Relaxed structures: amorphous SiO2/HfO2 with an oxide layer of 75% Be and 25% Al

Each slab has the added oxide between SiO2 below and HfO2 above. Learned potentials melted, quenched and relaxed it. DFT then relaxed only its middle, for up to 12 steps.

A slab (Al2Be6Hf24O105Si24), relaxed in r2SCAN:
161
Lattice="10.5 0 0 0 10.5 0 0 0 28" pbc="T T F"
O 7.549 8.555 5.299
O 10.416 8.448 5.436
O 9.002 6.321 5.48
O 5.518 10.246 5.643
O 6.22 2.295 5.83
Si 8.935 7.883 5.84
O 3.552 1.296 5.94
O 8.865 1.651 6.024
O 2.024 6.709 6.093
O 2.268 9.375 6.052
O 0.997 1.225 6.169
O 0.493 4.634 6.239
Si 5.123 1.172 6.321
O 8.237 4.099 6.29
Si 1.264 8.144 6.339
Si 6.49 9.203 6.378
Si 7.66 2.62 6.542
Si 9.44 5.14 6.508
Si 2.34 0.419 6.575
Si 10.136 1.412 6.994
Si 1.809 5.321 6.959
O 5.609 8.139 7.233
O 3.163 4.462 7.261
O 8.773 8.165 7.449
O 7.305 10.165 7.426
O 9.89 0.076 7.872
O 0.75 8.021 7.888
O 5.156 1.197 7.958
O 10.246 2.674 8.022
O 9.471 5.821 7.986
O 7.465 2.416 8.147
O 2.434 0.303 8.184
Si 8.641 9.618 8.15
O 1.423 5.681 8.512
O 5.323 3.706 8.659
Si 4.047 4.688 8.653
O 4.529 6.225 8.665
Si 0.167 6.698 8.685
Si 5.025 7.752 8.709
Si 6.013 2.256 8.855
O 3.753 8.69 9.126
Si 2.807 9.91 9.448
Si 10.434 2.802 9.732
O 6.28 7.811 9.692
O 8.402 9.461 9.735
O 3.333 4.332 10.051
O 10.213 7.24 10.072
O 0.836 4.015 10.227
O 0.589 1.409 10.277
O 1.392 9.441 10.332
O 5.982 1.855 10.396
O 3.122 0.495 10.636
Si 7.318 8.615 10.613
O 9.117 2.959 10.703
Be 0.482 8.249 10.837
Si 1.542 0.488 11.147
Si 2.119 4.565 11.117
O 6.393 9.589 11.462
O 2.082 6.11 11.564
O 8.114 7.625 11.576
Si 6.009 2.449 11.921
O 7.022 3.734 11.884
O 9.317 5.318 11.885
Si 8.615 3.866 11.963
Si 9.347 6.89 12.292
O 0.279 7.768 12.319
O 2.152 3.651 12.447
Be 1.841 7.264 12.487
O 4.677 2.933 12.6
O 1.435 0.337 12.699
O 6.595 1.224 12.816
Si 6.423 10.132 12.994
O 2.791 8.325 13.102
Be 4.321 8.155 13.189
O 5.042 6.886 13.408
O 4.877 9.686 13.488
O 8.883 3.438 13.597
Al 3.352 3.25 13.652
O 8.933 6.972 13.874
O 7.538 9.415 13.851
Hf 2.946 10.315 13.9
Be 7.836 8.025 14.358
O 3.134 1.718 14.598
O 6.67 4.496 14.602
O 0.621 2.278 14.65
Si 7.725 3.361 14.915
Al 10.249 3.71 14.884
O 3.489 4.626 14.909
O 0.379 5.366 14.854
Hf 5.467 5.987 15.01
Be 10.011 6.685 14.974
O 7.287 1.875 15.242
O 6.931 7.395 15.415
O 2.224 9.96 15.664
O 8.861 3.803 16.045
O 10.252 7.763 15.951
Hf 1.563 1.504 16.168
Hf 1.995 5.126 16.162
O 4.902 6.937 16.726
O 0.145 0.177 16.795
O 5.541 3.174 16.848
O 0.817 3.516 16.818
O 2.181 6.964 16.785
O 5.207 10.326 16.756
Hf 6.517 1.395 17.015
Hf 1.038 8.725 16.993
Hf 6.645 8.269 17.259
O 7.701 10.015 17.414
O 2.969 1.658 17.688
O 2.9 4.873 17.935
O 8.188 1.981 18.054
Hf 9.644 3.428 18.127
O 7.92 7.179 18.116
Hf 9.356 0.144 18.337
Hf 4.324 3.461 18.318
Hf 3.748 6.871 18.316
O 2.74 8.835 18.301
Hf 3.973 10.424 18.299
O 9.987 5.318 18.724
O 10.423 8.869 18.715
O 5.319 1.575 18.844
O 0.092 1.795 18.834
O 5.259 8.582 18.797
O 5.16 5.248 18.876
Be 9.055 6.591 18.902
O 4.027 3.464 20.448
O 9.279 3.467 20.438
O 4.028 6.961 20.447
O 9.28 6.96 20.438
O 4.032 10.461 20.446
O 9.283 10.459 20.438
O 1.307 3.456 20.64
O 6.554 3.46 20.643
O 1.307 6.955 20.642
O 6.556 6.958 20.643
O 1.309 10.456 20.637
O 6.557 10.459 20.639
Hf 0.197 1.705 20.922
Hf 5.444 1.708 20.932
Hf 0.193 5.206 20.925
Hf 5.442 5.21 20.933
Hf 0.196 8.705 20.923
Hf 5.445 8.709 20.931
Hf 2.777 3.455 22.032
Hf 8.032 3.459 22.026
Hf 2.779 6.955 22.032
Hf 8.033 6.957 22.027
Hf 2.779 10.455 22.029
Hf 8.033 10.457 22.023
O 4.075 1.709 22.403
O 9.327 1.711 22.392
O 4.072 5.21 22.406
O 9.325 5.211 22.399
O 4.074 8.708 22.403
O 9.327 8.707 22.394
O 1.632 1.704 22.453
O 6.887 1.708 22.453
O 1.631 5.203 22.455
O 6.885 5.208 22.456
O 1.632 8.707 22.453
O 6.886 8.71 22.454

A slab (Al2Be6Hf24O105Si24), relaxed in r2SCAN:
161
Lattice="10.5 0 0 0 10.5 0 0 0 28" pbc="T T F"
O 5.884 4.93 5.325
O 6.747 2.186 5.411
O 7.482 9.965 5.478
O 4.007 6.961 5.61
O 6.456 7.503 5.623
O 4.28 2.982 5.774
O 2.08 8.963 5.818
O 2.395 1.121 5.893
O 1.597 6.34 5.947
Si 5.82 3.424 5.981
O 1.711 3.65 5.977
Si 5.43 6.338 6.053
Si 7.099 0.85 6.278
Si 2.645 7.499 6.299
O 8.898 7.745 6.336
Si 7.484 8.54 6.289
Si 2.865 2.581 6.414
O 9.919 5.189 6.397
Si 1.023 4.974 6.589
Si 1.762 10.338 6.648
O 0.201 0.15 6.978
O 5.765 0.5 7.178
Si 9.241 6.435 7.226
O 8.332 1.097 7.298
O 6.34 3.605 7.522
O 5.428 6.012 7.668
O 7.07 8.876 7.837
O 7.943 5.783 7.918
O 2.886 7.628 7.904
O 3.097 2.569 8.014
Si 9.657 0.679 8.108
O 2.472 10.2 8.092
O 1.308 4.886 8.191
Si 6.574 5.019 8.305
O 10.321 6.966 8.347
Si 6.027 9.979 8.428
Si 3.154 8.936 8.826
O 10.076 2.051 8.902
Si 2.314 3.723 8.971
O 4.735 9.194 8.956
O 9.337 9.996 9.117
O 6.565 0.23 9.725
O 6.539 5.059 9.921
O 3.362 4.433 9.996
Si 10.048 7.028 9.984
O 1.628 2.761 10.083
O 8.44 6.942 10.245
O 2.651 8.725 10.338
Si 0.227 2.062 10.39
O 0.382 5.882 10.743
Si 9.74 9.867 10.68
O 10.414 8.42 10.754
O 7.69 2.238 10.911
O 0.338 0.549 10.961
Si 7.453 5.912 11.003
Si 7.216 0.753 11.098
O 10.045 2.99 11.516
O 8.399 10.188 11.539
Si 3.448 4.168 11.615
O 8.492 4.846 11.693
Al 10.406 4.679 11.847
Si 2.961 9.158 11.843
Be 8.342 3.166 11.906
O 3.595 0.153 12.01
O 4.164 2.726 12.022
O 6.477 6.748 12.002
Be 4.957 6.66 12.067
O 4.226 5.388 12.233
O 6.088 0.731 12.293
O 1.959 4.114 12.408
O 4.092 8.074 12.482
Si 4.604 1.284 12.571
O 1.668 9.169 12.765
O 8.048 3.141 13.483
O 10.267 4.676 13.672
Si 8.695 4.411 14.156
O 8.026 5.872 14.206
Al 4.32 8.193 14.223
Be 1.642 9.523 14.176
O 4.61 1.245 14.269
O 8.634 8.786 14.339
Hf 1.724 4.272 14.396
O 1.961 6.233 14.387
O 5.716 9.166 14.623
Hf 7.202 7.489 14.804
Be 5.636 0.164 14.894
O 5.059 6.727 14.86
O 3.704 3.924 15.04
O 2.759 8.654 15.009
O 0.676 10.354 15.049
O 0.747 2.584 15.308
Be 1.268 1.187 15.535
Si 1.922 7.301 15.546
O 8.854 4.028 15.805
Hf 9.672 9.213 15.889
O 0.509 7.788 16.124
Hf 4.375 2.318 16.154
O 5.962 0.754 16.308
Be 10.318 3.506 16.271
Hf 4.753 5.391 16.334
O 2.638 1.075 16.395
O 0.917 4.685 16.486
O 6.815 5.881 16.559
O 5.929 3.575 16.681
O 2.954 6.788 16.702
O 7.97 8.122 16.668
O 9.664 0.149 17.455
O 3.481 3.94 17.471
Hf 7.7 4.072 17.452
O 9.823 3.137 17.85
O 5.007 6.665 18.071
Hf 1.689 4.114 18.166
Hf 6.93 7.273 18.177
O 4.414 9.481 18.194
Hf 2.863 0.443 18.266
Hf 6.045 0.36 18.258
O 4.461 1.617 18.267
Hf 3.276 7.592 18.514
O 7.58 1.986 18.728
Hf 9.684 1.412 18.818
O 1.589 2.042 18.861
O 7.688 5.574 18.881
O 2 9.179 18.872
O 7.104 9.237 18.907
O 2.132 5.889 18.968
O 0.549 0.483 20.531
O 5.8 0.481 20.533
O 0.545 3.971 20.541
O 5.796 3.97 20.535
O 0.547 7.469 20.531
O 5.798 7.471 20.529
O 3.074 0.474 20.722
O 8.324 0.477 20.729
O 3.07 3.97 20.735
O 8.321 3.974 20.738
O 3.07 7.467 20.719
O 8.321 7.475 20.726
Hf 1.954 2.221 21.021
Hf 7.206 2.224 21.023
Hf 1.953 5.718 21.02
Hf 7.206 5.723 21.018
Hf 1.958 9.221 21.008
Hf 7.208 9.225 21.016
Hf 4.54 0.47 22.112
Hf 9.793 0.474 22.116
Hf 4.541 3.968 22.118
Hf 9.789 3.973 22.124
Hf 4.538 7.468 22.108
Hf 9.79 7.474 22.113
O 0.582 2.22 22.495
O 3.39 2.216 22.547
O 5.83 2.222 22.492
O 0.58 5.725 22.492
O 3.391 5.723 22.544
O 5.829 5.722 22.484
O 8.64 5.729 22.546
O 0.581 9.225 22.475
O 3.391 9.218 22.533
O 5.829 9.222 22.48
O 8.642 9.224 22.544
O 8.642 2.223 22.552

A slab (Al2Be6Hf24O105Si24), relaxed in r2SCAN:
161
Lattice="10.5 0 0 0 10.5 0 0 0 28" pbc="T T F"
O 0.84 8.941 5.259
O 9.098 7.178 5.501
O 3.725 9.862 5.522
O 5.346 7.885 5.578
O 6.382 10.398 5.713
O 1.665 0.791 5.826
O 8.989 4.465 5.764
O 8.192 1.866 5.919
O 2.261 3.598 5.99
O 4.191 5.452 5.955
O 6.791 5.821 5.979
Si 9.937 8.491 6.038
Si 2.143 9.735 5.963
Si 5.168 9.394 6.146
O 8.937 9.77 6.128
Si 8.383 5.905 6.248
Si 7.77 0.373 6.427
Si 5.375 6.476 6.377
Si 1.586 2.216 6.588
Si 9.028 3.075 6.615
O 0.037 2.566 6.794
Si 2.922 4.879 6.782
O 1.899 6.135 7.021
O 2.336 8.826 7.324
O 10.449 7.977 7.493
Si 1.474 7.513 7.801
O 5.347 9.317 7.774
O 8.534 5.994 7.873
O 7.542 0.557 8.022
O 2.355 1.893 7.974
O 5.153 6.781 7.974
O 8.458 3.424 8.113
O 3.437 4.273 8.213
Si 5.214 8.133 8.889
Si 2.932 2.97 9.028
Si 8.52 4.809 8.984
O 1.558 7.177 9.368
Si 8.274 0.796 9.543
O 1.494 3.379 9.728
O 9.63 1.78 9.759
O 9.854 4.936 9.839
O 3.916 8.498 9.76
O 6.46 8.149 9.927
O 7.233 4.841 9.951
O 3.782 2.169 10.14
O 7.002 1.308 10.439
O 8.845 9.971 10.38
Si 0.42 2.442 10.54
Si 1.93 6.749 10.874
O 3.279 5.884 11.03
O 1.388 1.229 11.096
Si 3.638 8.873 11.301
Si 2.984 1.388 11.353
Si 10.046 4.967 11.459
Si 6.492 7.908 11.519
Si 7.165 4.734 11.596
O 3.647 10.434 11.571
O 0.704 6.074 11.657
O 2.268 8.147 11.72
O 0.014 3.425 11.792
O 6.48 6.344 11.867
Si 7.166 1.757 12.017
O 7.735 3.238 11.983
O 5.493 4.229 11.993
Si 8.79 9.834 12.029
O 8.66 5.414 12.14
O 4.921 8.165 12.123
O 7.602 8.723 12.289
O 8.249 0.738 12.631
Hf 4.522 5.929 12.61
O 3.281 2.283 12.659
Be 4.864 2.969 12.787
O 5.851 1.704 12.982
O 10.048 9.488 12.965
O 3.098 6.162 13.969
Be 1.701 6.824 14.229
O 4.569 3.44 14.264
O 0.552 5.82 14.328
Al 2.875 2.199 14.447
O 5.559 5.848 14.409
O 1.715 0.796 14.614
Be 0.9 4.346 14.717
Hf 0.267 10.094 14.765
O 7.555 2.969 14.989
O 2.242 3.743 15.03
O 1.442 8.173 15.006
O 9.928 3.938 15.146
O 9.538 1.135 15.218
Hf 5.77 2.137 15.251
Al 9.685 5.769 15.447
Be 6.714 5.913 15.364
O 8.109 6.577 15.48
O 3.898 1.183 15.586
Si 9.013 2.631 15.625
Hf 4.054 5.006 15.646
O 4.856 3.379 16.759
O 6.035 5.784 16.803
O 3.015 6.196 16.793
O 0.099 6.295 16.893
O 0.669 9.68 16.881
Hf 2.486 0.568 17.035
O 6.573 1.488 16.972
Hf 1.801 7.679 16.985
O 1.348 2.15 17.174
O 9.021 2.856 17.227
O 6.544 9.388 17.192
Hf 7.271 7.475 17.434
O 3.314 9.051 17.501
Be 7.343 0.337 17.792
Be 6.782 4.934 17.934
O 8.16 5.581 18.028
O 8.885 0.412 18.233
O 3.934 0.888 18.387
Hf 5.416 2.315 18.419
O 8.929 7.964 18.36
Hf 10.413 2.31 18.481
Hf 5.021 9.452 18.616
Hf 10.157 9.54 18.736
Hf 9.937 5.998 18.778
O 6.307 3.995 19.012
O 0.351 4.205 19.041
O 0.935 7.665 18.95
O 6.028 7.702 19.003
O 6.353 0.521 19.106
O 1.015 0.556 19.085
O 2.78 2.391 20.674
O 8.029 2.402 20.666
O 2.782 5.896 20.673
O 8.032 5.888 20.666
O 2.779 9.393 20.673
O 8.027 9.389 20.665
O 0.255 2.395 20.86
O 5.503 2.395 20.86
O 0.258 5.896 20.865
O 5.505 5.893 20.858
O 0.252 9.395 20.86
O 5.501 9.395 20.861
Hf 6.618 0.645 21.149
Hf 6.621 7.644 21.148
Hf 1.372 0.644 21.156
Hf 1.375 4.144 21.156
Hf 6.626 4.144 21.151
Hf 1.374 7.645 21.158
Hf 9.287 2.394 22.25
Hf 9.285 9.393 22.249
Hf 4.04 2.392 22.256
Hf 4.042 5.892 22.254
Hf 9.287 5.892 22.252
Hf 4.037 9.393 22.257
O 2.746 0.643 22.628
O 7.995 0.645 22.614
O 2.751 4.146 22.626
O 7.998 4.146 22.627
O 2.748 7.646 22.629
O 7.997 7.641 22.618
O 5.188 0.644 22.681
O 10.435 0.644 22.678
O 5.193 4.143 22.679
O 10.44 4.142 22.68
O 5.191 7.643 22.677
O 10.437 7.645 22.681

A slab (Al2Be6Hf24O105Si24), relaxed in r2SCAN:
161
Lattice="10.5 0 0 0 10.5 0 0 0 28" pbc="T T F"
O 9.739 0.756 5.372
O 1.187 9.284 5.502
O 9.006 8.667 5.7
O 8.738 3.546 5.799
O 8.251 6.157 5.784
Si 10.173 9.781 5.959
O 3.973 8.956 6.101
O 6.047 0.08 6.217
O 2.245 6.961 6.159
Si 9.345 2.083 6.283
O 5.645 2.652 6.309
O 3.972 4.904 6.308
O 6.487 8.022 6.37
Si 2.411 8.58 6.374
Si 8.047 7.609 6.497
Si 8.325 4.835 6.721
O 3.032 2.526 6.827
Si 5.438 9.182 6.777
O 0.265 2.458 6.949
Si 4.377 3.445 6.94
Si 6.451 1.424 7.021
O 8.058 1.578 7.143
Si 2.793 5.747 7.088
Si 1.647 2.975 7.581
O 1.712 4.614 7.559
O 6.914 4.845 7.568
O 10.213 9.863 7.58
O 9.506 5.06 7.834
O 2.159 9.079 7.91
O 8.411 7.379 8.106
O 3.34 6.514 8.4
O 5.422 9.258 8.42
O 4.755 3.789 8.501
O 0.404 7.352 8.503
Si 0.667 8.96 8.524
O 5.941 1.275 8.554
Si 9.608 6.411 8.732
Si 6.05 4.673 8.949
O 1.731 2.239 9.011
Si 5.414 0.034 9.42
O 5.333 5.835 9.813
O 3.951 0.445 9.908
O 7.094 3.937 9.928
Si 3.691 5.903 9.882
O 0.421 9.391 10.123
O 2.899 4.498 10.197
Si 1.868 3.245 10.3
O 0.348 3.813 10.315
O 9.391 6.043 10.275
O 6.435 10.225 10.649
Be 3.358 10.265 11.01
O 3.299 6.865 11.098
Si 9.998 4.846 11.188
Si 7.321 3.644 11.49
O 2.24 2.365 11.593
O 8.886 10.45 11.602
O 7.192 2.044 11.66
Si 10.339 9.707 11.651
Si 7.337 0.433 11.778
O 8.819 4.055 11.94
O 3.539 9.276 11.996
O 0.961 0.204 12.324
O 0.511 5.457 12.256
O 6.329 4.616 12.357
Si 3.664 7.757 12.423
O 10.15 8.4 12.661
Si 1.752 1.523 12.888
O 5.149 7.378 12.946
Be 6.237 6.238 13.114
O 6.725 0.084 13.272
O 7.475 7.287 13.312
O 3.193 1.079 13.565
Hf 0.763 6.773 13.607
O 2.542 7.508 13.555
O 0.822 2.402 13.837
Be 6.144 4.143 13.821
Be 8.844 7.937 13.819
O 6.825 2.904 14.262
Be 6.78 1.324 14.354
Hf 6.402 8.608 14.391
O 5.75 5.402 14.554
O 4.537 9.33 14.635
O 9.56 6.835 14.717
Si 3.914 0.285 14.787
O 1.341 5.258 14.848
Al 0.426 3.713 14.871
O 8.379 9.104 14.858
Be 8.181 2.823 14.988
O 8.239 1.276 15.16
O 9.19 3.978 15.223
O 5.304 1.135 15.345
O 2.748 0.214 15.903
O 6.662 7.311 16.115
Hf 8.586 5.789 16.205
Hf 8.731 10.291 16.444
O 1.015 3.404 16.483
Hf 5.244 5.547 16.521
O 3.481 6.756 16.489
O 3.697 4.155 16.683
O 0.032 9.077 16.705
O 6.641 9.933 16.735
Si 5.845 0.896 16.934
O 7.028 4.61 16.902
Hf 1.937 5.356 16.859
O 10.436 5.915 17.054
O 10.093 1.14 17.236
Hf 1.39 0.092 17.256
O 7.032 1.829 17.476
O 4.526 1.174 17.79
O 8.473 6.869 17.99
Hf 6.831 8.167 18.098
Hf 3.551 2.833 18.235
Hf 0.115 2.866 18.178
Hf 10.371 7.676 18.181
Hf 3.591 7.838 18.25
Al 7.062 3.392 18.305
O 5.326 6.696 18.282
O 1.827 1.621 18.44
O 1.785 6.82 18.374
O 8.637 9.337 18.5
O 8.811 3.77 18.626
O 1.959 9.302 18.612
O 5.33 3.846 18.693
O 1.812 4.152 18.671
O 5.128 9.195 18.664
O 7.018 2.849 20.3
O 0.005 2.851 20.294
O 3.53 2.852 20.297
O 0.02 8.102 20.293
O 3.54 8.104 20.29
O 7.03 8.101 20.295
O 0.021 0.13 20.486
O 3.526 0.131 20.484
O 7.024 0.131 20.492
O 0.023 5.377 20.492
O 3.528 5.378 20.493
O 7.024 5.38 20.498
Hf 1.773 4.271 20.777
Hf 5.276 4.266 20.786
Hf 8.77 4.265 20.783
Hf 1.774 9.52 20.77
Hf 5.276 9.516 20.774
Hf 8.772 9.516 20.776
Hf 0.017 1.603 21.877
Hf 3.522 1.602 21.878
Hf 7.02 1.603 21.885
Hf 0.026 6.854 21.879
Hf 3.531 6.857 21.878
Hf 7.029 6.856 21.885
O 1.765 2.901 22.244
O 1.781 8.155 22.242
O 1.771 0.462 22.295
O 5.268 0.456 22.301
O 8.773 0.456 22.303
O 5.27 2.899 22.263
O 8.764 2.9 22.261
O 1.777 5.715 22.301
O 5.276 5.711 22.31
O 8.779 5.709 22.307
O 5.281 8.153 22.253
O 8.777 8.152 22.256

A slab (Al2Be6Hf24O105Si24), relaxed in r2SCAN:
161
Lattice="10.5 0 0 0 10.5 0 0 0 28" pbc="T T F"
O 8.508 2.124 5.404
O 8 7.351 5.414
O 0.157 7.94 5.371
O 2.84 7.321 5.454
O 0.565 1.267 5.558
O 5.884 2.443 5.643
O 5.411 6.386 5.619
O 2.162 9.77 5.568
O 3.276 1.653 5.774
O 7.429 4.682 5.772
O 9.048 9.944 5.769
Si 9.534 1 6.036
Si 1.643 8.293 5.951
Si 9.2 8.319 6.02
Si 7.337 3.072 6.077
Si 6.974 6.236 6.09
Si 1.981 0.748 6.183
Si 3.934 6.487 6.313
O 3.195 5.057 6.538
Si 4.66 1.943 6.593
O 4.979 0.571 7.409
O 1.437 8.235 7.548
O 9.583 1.3 7.64
O 9.196 7.953 7.623
O 7.467 2.858 7.685
O 4.41 3.12 7.682
O 7.012 6.582 7.691
O 1.915 0.639 7.829
Si 3.121 4.091 7.826
O 4.149 7.168 7.755
O 1.792 3.168 7.958
O 7.395 0.229 8.255
Si 8.22 1.629 8.443
Si 5.835 0.018 8.662
Si 8.152 7.243 8.652
Si 1.863 1.843 8.92
Be 4.257 8.088 8.883
Si 1.303 7.849 9.072
O 5.276 9.139 9.17
O 3.289 4.902 9.261
O 1.032 6.265 9.425
O 8.501 5.84 9.472
O 2.873 7.694 9.815
O 8.142 8.401 9.802
O 5.83 1.18 9.907
O 3.091 1.752 9.943
O 8.596 2.111 9.908
O 0.332 8.817 9.857
O 0.614 1.678 9.953
O 6.546 3.829 10.045
Si 2.519 6.034 10.083
Si 7.479 5.08 10.48
Si 9.427 8.886 10.707
Si 9.785 1.485 10.823
Si 6.053 2.481 10.845
O 6.406 6.266 10.9
O 9.38 10.456 11.111
Si 3.245 2.115 11.535
O 4.675 2.862 11.602
O 2.526 5.779 11.691
O 8.333 4.561 11.772
O 2.101 3.099 12.041
O 9.522 7.982 11.991
O 7.076 2.237 12.109
O 9.701 2.317 12.218
Si 5.971 6.712 12.368
O 3.319 0.757 12.454
Be 1.859 4.477 12.453
Si 8.336 3.13 12.608
O 4.492 7.358 12.55
O 7.054 7.679 13.189
Be 8.666 7.833 13.226
Al 2.883 6.733 13.285
O 6.133 5.505 13.473
O 1.39 5.18 13.727
O 1.206 7.62 13.85
O 9.252 6.33 13.997
Hf 4.107 0.019 14.084
O 8.263 3.605 14.147
O 5.98 9.813 14.101
O 8.863 9.247 14.193
Al 7.765 5.257 14.327
Si 0.36 6.248 14.399
Hf 0.421 9.434 14.845
O 3.738 6.762 14.85
Si 7.464 9.889 14.862
Hf 5.848 7.243 15.03
O 2.81 9.309 15.065
O 7.808 0.896 15.273
O 4.363 1.449 15.29
O 0.718 0.778 15.368
O 7.009 5.934 15.787
Be 3.274 7.929 15.788
O 0.438 6.177 15.983
O 7.083 8.887 16.116
O 10.37 8.819 16.533
O 4.903 7.922 16.685
Hf 7.894 1.971 16.93
O 6.168 3.179 16.891
O 9.652 3.183 16.857
Hf 0.695 1.732 17.122
O 2.605 2.676 17.079
Hf 4.595 1.748 17.206
Be 1.209 6.599 17.209
O 2.55 7.501 17.182
O 6.421 0.673 17.673
O 9.316 0.748 17.736
Be 4.087 7.009 17.784
O 4.064 10.411 17.854
Hf 6.052 9.225 17.993
O 4.322 5.467 18.096
O 1.214 0.148 18.233
O 1.051 5.437 18.268
Hf 6.271 4.477 18.428
O 7.965 5.496 18.39
Hf 9.718 9.389 18.351
Hf 2.657 4.158 18.46
Hf 9.65 4.438 18.452
Hf 2.552 9.211 18.475
O 7.866 8.602 18.763
O 0.831 2.985 18.924
O 4.425 2.986 18.913
O 7.883 3.008 18.878
O 4.385 8.086 18.964
O 0.789 8.175 18.958
O 2.632 4.155 20.54
O 6.129 4.162 20.537
O 9.63 4.156 20.535
O 2.633 9.403 20.539
O 6.13 9.411 20.535
O 9.627 9.406 20.536
O 2.63 1.626 20.732
O 6.129 1.633 20.73
O 9.631 1.629 20.732
O 2.629 6.876 20.733
O 6.13 6.883 20.736
O 9.63 6.878 20.726
Hf 0.881 2.743 21.021
Hf 4.379 2.746 21.021
Hf 7.88 2.747 21.018
Hf 0.88 7.992 21.018
Hf 4.378 7.995 21.023
Hf 7.88 7.997 21.019
Hf 2.629 0.156 22.123
Hf 6.129 0.16 22.12
Hf 9.628 0.158 22.121
Hf 2.629 5.406 22.125
Hf 6.129 5.41 22.124
Hf 9.629 5.409 22.119
O 4.379 1.306 22.547
O 7.878 1.307 22.545
O 0.879 4.113 22.492
O 4.381 4.114 22.496
O 7.88 4.115 22.492
O 0.877 6.555 22.547
O 7.882 6.557 22.546
O 0.878 9.362 22.49
O 4.381 9.364 22.496
O 7.88 9.365 22.494
O 0.879 1.304 22.55
O 4.377 6.556 22.551

A slab (Al2Be6Hf24O105Si24), relaxed in r2SCAN:
161
Lattice="10.5 0 0 0 10.5 0 0 0 28" pbc="T T F"
O 2.934 7.616 5.227
O 2.021 5.082 5.38
O 2.283 10.496 5.595
O 10.009 3.853 5.746
O 4.697 5.555 5.785
Si 3.159 6.142 5.911
O 1.854 2.555 6
O 7.084 4.106 6.001
Si 2.674 8.983 6.109
Si 1.091 3.98 6.179
O 6.705 0.15 6.359
Si 2.622 1.268 6.579
O 4.266 1.364 6.566
Si 8.585 3.684 6.592
O 9.384 10.019 6.556
Si 6.032 5.204 6.675
O 4.204 9.258 6.686
O 8.49 2.088 6.936
O 6.965 6.523 6.928
O 1.292 8.655 6.94
Si 5.177 0.056 6.966
Si 8.154 0.487 7.087
O 9.471 7.399 7.159
Si 10.236 8.835 7.351
O 2.877 6.383 7.498
O 1.141 4.42 7.745
O 8.774 4.814 7.772
Si 8.352 6.4 7.791
O 2.164 1.002 8.139
O 5.543 4.683 8.149
O 5.476 10.496 8.529
Si 2.068 5.465 8.561
O 8.065 0.122 8.665
O 10.206 9.215 8.932
O 4.199 2.384 8.999
O 7.894 7.016 9.234
Si 4.64 3.919 9.271
O 3.258 4.707 9.396
Si 3.014 1.375 9.475
O 10.226 1.377 9.502
Si 9.425 0.017 9.561
O 1.302 6.194 9.765
Si 5.362 10.3 10.093
O 3.7 0.088 10.287
O 6.06 8.874 10.398
Be 0.454 2.15 10.53
Si 7.009 7.521 10.497
O 2.054 2.058 10.588
O 5.373 3.751 10.761
O 6.056 1.047 10.851
O 6.005 6.343 10.94
O 2.318 8.296 10.917
O 8.9 10.247 11.056
Si 1.798 6.848 11.203
O 7.779 2.967 11.39
Si 6.237 2.502 11.495
O 8.09 7.794 11.681
Be 2.652 9.541 11.693
O 10.444 2.862 11.775
O 3.001 5.909 12.013
O 1.379 0.113 12.121
Be 2.149 1.466 12.085
Si 8.591 9.226 12.241
Si 9.059 3.363 12.323
O 0.602 6.723 12.26
Hf 5.091 5.685 12.509
O 9.027 4.972 12.71
O 3.804 9.51 12.698
O 5.703 2.511 13.011
O 3.071 1.873 13.138
O 9.946 9.041 13.101
Be 2.593 5.009 13.243
O 7.431 9.825 13.171
O 5.187 7.39 13.548
Si 0.515 10.254 13.494
O 3.882 4.209 13.591
Si 4.285 2.584 13.855
O 8.498 2.92 13.873
O 6.437 5.283 13.988
Si 4.367 8.806 13.965
Al 8.001 4.624 14.143
Hf 10.416 6.388 14.059
O 10.217 0.967 14.16
O 1.601 5.31 14.379
O 1.603 9.64 14.459
O 5.448 9.703 14.793
Si 7.066 9.799 14.756
Al 8.962 1.69 15.143
O 3.559 8.105 15.195
O 9.079 5.348 15.264
O 4.56 2.062 15.351
O 10.487 7.812 15.444
O 7.649 0.593 15.454
O 7.617 8.431 15.501
Hf 5.73 6.743 15.627
O 4.429 5.4 15.95
Hf 1.836 8.648 16.115
Hf 2.565 4.931 16.26
O 9.019 2.614 16.672
O 2.691 3.024 16.907
O 0.579 4.45 16.892
O 7.089 5.918 16.893
O 1.986 6.739 16.859
Hf 9.096 8.587 17.033
O 2.406 10.383 17.026
Hf 3.994 1.373 17.186
O 9.857 10.474 17.189
Hf 9.069 4.75 17.301
O 5.29 7.74 17.305
Be 9.147 1.373 17.785
O 9.531 6.71 17.767
Be 4.412 8.784 18.024
O 4.98 10.205 18.034
O 0.646 8.565 18.056
Hf 1.321 3.32 18.487
O 7.717 8.712 18.505
O 5.282 2.075 18.648
Hf 1.021 6.568 18.633
Hf 6.554 6.9 18.605
Hf 1.018 10.495 18.617
O 2.57 5.03 18.654
O 8.024 0.996 18.803
O 2.542 1.557 18.816
O 10.451 1.768 18.859
O 7.862 4.373 18.934
O 3.279 8.252 18.877
O 10.392 4.835 19.149
Hf 6.375 0.132 19.595
O 5.359 5.564 19.706
Hf 6.241 3.505 19.866
O 7.781 6.778 20.205
O 5.69 8.291 20.358
O 2.163 10.1 20.356
O 1.798 3.455 20.482
O 2.017 6.715 20.496
O 10.173 10.075 20.48
Hf 3.374 1.463 20.618
Hf 9.013 5.143 20.736
O 10.059 6.933 20.734
Hf 8.98 1.32 20.771
O 6.987 1.992 20.831
O 4.422 3.282 20.771
Hf 3.317 5.076 20.796
Hf 3.605 8.5 20.805
O 9.668 3.239 20.975
O 4.601 10.424 21.043
Hf 8.676 8.443 21.141
O 7.673 10.236 21.139
O 7.104 4.656 21.516
Hf 6.23 6.52 21.595
O 4.235 6.666 21.856
Hf 0.981 10.173 22.069
Hf 0.805 3.288 22.176
Hf 0.919 6.826 22.195
O 2.193 1.505 22.281
O 2.274 8.551 22.435
O 10.189 1.323 22.463
O 2.186 4.93 22.504
O 10.209 5.114 22.516
O 7.506 7.646 22.546
O 10.247 8.583 22.62
